Relaxed surfaces of Ba3SeO6 (R-3)

Miller indices refer to the conventional cell with roughly a = 6.2 Å, c = 14.8 Å. A slab's termination, or an adsorbate's site, needn't be the most stable one. Unless it was free, the lattice is the bulk crystal's, which may come from another functional.

A (01-12) slab (9 Ba, 18 O and 3 Se atoms), relaxed in r2SCAN:
30
Lattice="5.9926 0 0 0 6.119 0 0 0 28.5718" pbc="T T F"
O 0.469 6.031 8.281
Ba 3.101 6.114 8.404
O 4.928 1.295 9.871
Se 0.244 0.039 10.016
Ba 3.275 3.094 9.988
O 1.59 1.308 10.116
O 4.921 4.901 10.068
O 1.582 4.896 10.294
O 0.102 0.182 11.825
Ba 0.283 3.071 12.091
Ba 3.265 0.058 12.216
O 3.409 2.919 12.452
O 2.059 4.395 14.082
Ba 0.255 0 14.286
O 1.917 1.854 14.261
Se 3.252 3.06 14.286
O 4.587 4.265 14.311
O 4.444 1.724 14.49
O 3.095 3.2 16.12
Ba 3.238 6.061 16.356
Ba 0.228 3.048 16.481
O 0.409 5.937 16.747
O 4.922 1.223 18.278
O 1.582 1.218 18.504
O 4.914 4.811 18.456
Ba 3.229 3.025 18.584
Se 0.267 6.08 18.555
O 1.576 4.824 18.701
Ba 3.403 0.005 20.168
O 0.042 0.088 20.291

A (01-12) slab (15 Ba, 30 O and 5 Se atoms), relaxed in r2SCAN with the first 20 atoms held:
50
Lattice="5.9926 0 0 0 6.119 0 0 0 35.6705" pbc="T T F"
O 3.26 3.366 14.206
Ba 0.367 3.06 14.533
Ba 3.268 0 14.602
O 0.375 5.812 14.929
O 4.953 1.095 16.525
O 1.493 1.401 16.461
Se 0.383 0 16.708
Ba 3.38 3.06 16.708
O 1.806 5.024 16.89
O 5.266 4.718 16.954
O 0.391 0.307 18.486
Ba 3.491 0 18.813
Ba 0.4 3.06 18.883
O 3.499 2.753 19.21
O 4.617 4.461 20.741
O 2.084 4.154 20.806
Ba 0.511 0 20.988
Se 3.507 3.06 20.988
O 2.397 1.658 21.235
O 4.93 1.965 21.17
Ba 3.186 3.11 7.763
O 1.411 1.282 8.034
O 4.923 1.266 8.141
O 1.443 4.939 8.335
O 4.973 4.921 8.342
Se 0.202 0.085 8.435
O 0.242 0.266 10.124
Ba 3.198 0.088 10.189
Ba 0.172 3.133 10.232
O 3.209 2.898 10.5
O 4.327 4.552 12.17
O 1.791 4.203 12.255
Se 3.238 3.124 12.351
Ba 0.232 0.044 12.529
O 4.676 2.035 12.494
O 2.146 1.69 12.575
O 3.518 3.362 22.783
Ba 0.59 3.066 23.106
Ba 3.533 0.018 23.161
O 0.659 5.918 23.497
O 5.18 1.135 25.112
O 1.724 1.442 25.169
Se 0.614 0.007 25.314
Ba 3.571 3.112 25.329
O 5.485 4.71 25.426
O 2.038 5.046 25.466
O 0.542 0.228 27.117
Ba 3.772 0.144 27.284
Ba 0.498 2.908 27.291
O 4.094 2.554 27.746
